Relaxed structures: LiH2SeI

One point defect at a time was put into LiH2SeI: H vacancy; I vacancy. The perfect cell has 40 atoms. Its lattice was held, and the atoms relaxed.

LiH2SeI (Pmma), relaxed in HSE06:
{"group": "Pmma", "cell": {"a": 7.498, "b": 4.313, "c": 6.745}, "sites": [["H", "4k", 0.25, 0.2424, 0.4559], ["I", "2f", 0.25, 0.5, 0.8508], ["Li", "2a", 0, 0, 0], ["Se", "2e", 0.25, 0, 0.3021]]}

A neutral H vacancy in LiH2SeI (Pmma), 40-atom cell, spin-polarized, relaxed in HSE06:
39
Lattice="-7.4976 0 -6.7448 7.4976 0 -6.7448 0 -8.6257 6.7448" pbc="T T T"
H 1.874 -0.931 -10.364
H -2.134 -1.064 -9.767
Se -2.059 -0.018 -8.733
I 1.874 -2.328 -7.799
Li 0.01 -0.164 -6.992
Li 3.739 -0.164 -6.992
Li 0.033 -4.441 -6.751
Li -3.577 -4.017 -6.619
Li 0.05 -8.494 -6.447
I -1.983 -6.401 -5.779
I -1.826 -2.079 -5.659
I 5.575 -2.079 -5.659
Se -5.623 -4.395 -4.826
Se 1.874 -0.007 -4.846
Se 1.874 -4.351 -4.72
Se 1.874 -8.326 -4.421
H -5.623 -3.197 -3.979
H 1.874 -1.072 -3.837
H 1.874 -5.439 -3.723
H 1.874 -3.33 -3.661
H -5.623 -5.276 -3.64
H -1.939 -3.297 -3.121
H 5.687 -3.297 -3.121
H -1.959 -7.608 -3.029
H -1.705 -5.377 -2.975
H 5.453 -5.377 -2.975
H -1.614 -1.064 -3.022
Se -1.865 -4.274 -2.018
Se 5.614 -4.274 -2.018
Se -1.69 -0.018 -1.988
I 1.874 -6.941 -1.538
I -5.623 -6.504 -0.989
I 1.874 -2.162 -0.853
Li -3.781 -4.441 -0.006
Li -0.172 -4.017 0.125
Li -3.798 -8.494 0.298
I -1.766 -6.401 0.966
H 1.874 -7.607 2.955
H -1.79 -7.608 3.716

A neutral H vacancy in LiH2SeI (Pmma), 40-atom cell, spin-polarized, relaxed in PBEsol:
39
Lattice="-7.3745 0 -6.4511 7.3745 0 -6.4511 0 -8.4826 6.4511" pbc="T T T"
H 1.844 -0.872 -9.848
H -2.019 -1.062 -9.432
Se -1.983 -0.012 -8.364
I 1.844 -2.219 -7.529
Li -0.002 -0.101 -6.58
Li 3.689 -0.101 -6.58
Li 0.005 -4.28 -6.466
Li -3.596 -4.11 -6.392
Li 0.054 -8.398 -6.239
I -1.935 -6.343 -5.441
I -1.825 -2.104 -5.398
I 5.513 -2.104 -5.398
Se -5.531 -4.328 -4.567
Se 1.844 -0.026 -4.553
Se 1.844 -4.238 -4.513
Se 1.844 -8.138 -4.263
H -5.531 -3.177 -3.611
H 1.844 -5.35 -3.51
H 1.844 -1.079 -3.492
H -5.531 -5.282 -3.403
H 1.844 -3.232 -3.404
H -1.926 -7.448 -2.983
H -1.779 -5.301 -3.017
H 5.466 -5.301 -3.017
H -1.864 -3.198 -3.044
H 5.552 -3.198 -3.044
H -1.668 -1.062 -2.981
Se -1.83 -4.237 -1.961
Se 5.517 -4.237 -1.961
Se -1.704 -0.012 -1.913
I 1.844 -6.678 -1.367
I -5.531 -6.362 -1.025
I 1.844 -2.101 -0.911
Li -3.692 -4.28 -0.015
Li -0.092 -4.11 0.059
Li -3.742 -8.398 0.213
I -1.752 -6.343 1.01
H 1.844 -7.464 2.974
H -1.762 -7.448 3.468

A neutral H vacancy in LiH2SeI (Pmma), 40-atom cell, spin-polarized, relaxed in r2SCAN:
39
Lattice="-7.4454 0 -6.7315 7.4454 0 -6.7315 0 -8.6146 6.7315" pbc="T T T"
H 1.861 -0.902 -10.322
H -2.09 -1.073 -9.775
Se -2.033 -0.023 -8.744
I 1.861 -2.291 -7.802
Li 0.001 -0.128 -6.936
Li 3.722 -0.128 -6.936
Li 0.026 -4.402 -6.743
Li -3.579 -4.062 -6.629
Li 0.045 -8.501 -6.443
I -1.974 -6.412 -5.741
I -1.821 -2.098 -5.641
I 5.544 -2.098 -5.641
Se -5.584 -4.389 -4.777
Se 1.861 -4.333 -4.694
Se 1.861 -8.301 -4.419
H -5.584 -3.185 -3.937
H 1.861 -1.083 -3.799
H 1.861 -5.427 -3.707
H -5.584 -5.264 -3.584
H 1.861 -3.324 -3.621
H -1.932 -7.606 -3.058
H -1.923 -3.297 -3.14
H 5.646 -3.297 -3.14
H -1.706 -5.377 -3.018
H 5.429 -5.377 -3.018
H -1.633 -1.073 -3.043
Se -1.851 -4.283 -2.046
Se 5.573 -4.283 -2.046
Se -1.69 -0.023 -2.012
I 1.861 -6.852 -1.493
I -5.584 -6.488 -1.011
I 1.861 -2.157 -0.887
Li -3.749 -4.402 -0.012
Li -0.144 -4.062 0.102
Li -3.768 -8.501 0.289
I -1.748 -6.412 0.991
Se 1.861 -8.613 1.944
H 1.861 -7.61 3.023
H -1.791 -7.606 3.673

A neutral I vacancy in LiH2SeI (Pmma), 40-atom cell, spin-polarized, relaxed in HSE06:
{"group": "Fmm2", "cell": {"a": 14.995, "b": 17.251, "c": 13.49}, "sites": [["H", "8c", 0, 0.0246, 0.4807], ["H", "8c", 0, 0.0797, 0.9855], ["H", "8c", 0, 0.1765, 0.4762], ["H", "8c", 0, 0.1991, 0.9431], ["H", "16e", 0.2382, 0.1852, 0.0223], ["H", "16e", 0.2439, 0.0641, 0.0315], ["I", "4a", 0, 0, 0.1666], ["I", "8b", 0.25, 0.25, 0.3337], ["I", "8c", 0, 0.2382, 0.6702], ["I", "8d", 0.2282, 0, 0.8162], ["Li", "16e", 0.1149, 0.1288, 0.2544], ["Li", "16e", 0.1365, 0.1392, 0.7579], ["Se", "8c", 0, 0.1195, 0.3952], ["Se", "8c", 0, 0.1243, 0.8917], ["Se", "16e", 0.2425, 0.128, 0.1034]]}

A neutral I vacancy in LiH2SeI (Pmma), 40-atom cell, spin-polarized, relaxed in PBEsol:
{"group": "Fmm2", "cell": {"a": 14.749, "b": 16.965, "c": 12.902}, "sites": [["H", "8c", 0, 0.0256, 0.4933], ["H", "8c", 0, 0.0736, 0.9901], ["H", "8c", 0, 0.1797, 0.4834], ["H", "8c", 0, 0.1973, 0.9507], ["H", "16e", 0.2465, 0.1867, 0.0175], ["H", "16e", 0.2479, 0.0628, 0.0197], ["I", "4a", 0, 0, 0.1618], ["I", "8b", 0.25, 0.25, 0.3348], ["I", "8c", 0, 0.2436, 0.6666], ["I", "8d", 0.237, 0, 0.8261], ["Li", "16e", 0.1181, 0.1261, 0.2552], ["Li", "16e", 0.1348, 0.1382, 0.7554], ["Se", "8c", 0, 0.1194, 0.399], ["Se", "8c", 0, 0.1221, 0.8916], ["Se", "16e", 0.2457, 0.1255, 0.1013]]}

A neutral I vacancy in LiH2SeI (Pmma), 40-atom cell, spin-polarized, relaxed in r2SCAN:
{"group": "Fmm2", "cell": {"a": 14.891, "b": 17.229, "c": 13.463}, "sites": [["H", "8c", 0, 0.0239, 0.4992], ["H", "8c", 0, 0.0758, 0.9844], ["H", "8c", 0, 0.1823, 0.4719], ["H", "8c", 0, 0.1956, 0.9447], ["H", "16e", 0.2438, 0.185, 0.0191], ["H", "16e", 0.2496, 0.0639, 0.5276], ["I", "4a", 0, 0, 0.1648], ["I", "8b", 0.25, 0.25, 0.3338], ["I", "8c", 0, 0.242, 0.6705], ["I", "8d", 0.2338, 0, 0.8178], ["Li", "16e", 0.1168, 0.1237, 0.2581], ["Li", "16e", 0.1361, 0.1401, 0.7544], ["Se", "8c", 0, 0.1181, 0.4002], ["Se", "8c", 0, 0.1216, 0.8911], ["Se", "16e", 0.2444, 0.1274, 0.1001]]}
